Relaxed surfaces of MoV6Se14 (P63/m)

Miller indices refer to the conventional cell with roughly a = 8.8 Å, c = 12.8 Å. A slab's termination, or an adsorbate's site, needn't be the most stable one. Unless it was free, the lattice is the bulk crystal's, which may come from another functional.

A (0001) slab (2 Mo, 28 Se and 12 V atoms), relaxed in r2SCAN+D4:
42
Lattice="8.8199 0 0 -4.41 7.6383 0 0 0 24.2727" pbc="T T F"
Se 1.881 0.378 7.313
Se 7.552 1.44 7.313
Se 4.41 2.546 7.311
Se 1.272 3.629 7.29
Se -1.903 4.722 7.29
Se 3.797 5.821 7.313
Se 0.631 6.925 7.29
V 3.778 0.726 8.895
V 0.625 1.827 8.895
V 6.302 2.909 8.895
V 3.15 4.003 8.895
Mo 0 5.092 8.898
V -3.14 6.183 8.895
V 2.515 7.266 8.895
Se 1.88 0.378 10.475
Se 7.552 1.439 10.475
Se 4.41 2.546 10.478
Se 1.273 3.627 10.499
Se -1.905 4.722 10.499
Se 3.798 5.821 10.475
Se 0.632 6.927 10.499
Se 3.778 0.711 13.773
Se 0.612 1.818 13.798
Se 6.315 2.916 13.773
Se 3.137 4.011 13.773
Se 0 5.092 13.795
Se -3.142 6.199 13.798
Se 2.53 7.26 13.798
V 1.895 0.372 15.378
V 7.55 1.455 15.378
Mo 4.41 2.546 15.375
V 1.26 3.635 15.378
V -1.892 4.729 15.378
V 3.785 5.811 15.378
V 0.632 6.912 15.378
Se 3.779 0.713 16.983
Se 0.613 1.817 16.959
Se 6.313 2.916 16.983
Se 3.138 4.009 16.983
Se 0 5.092 16.961
Se -3.143 6.199 16.959
Se 2.529 7.26 16.959
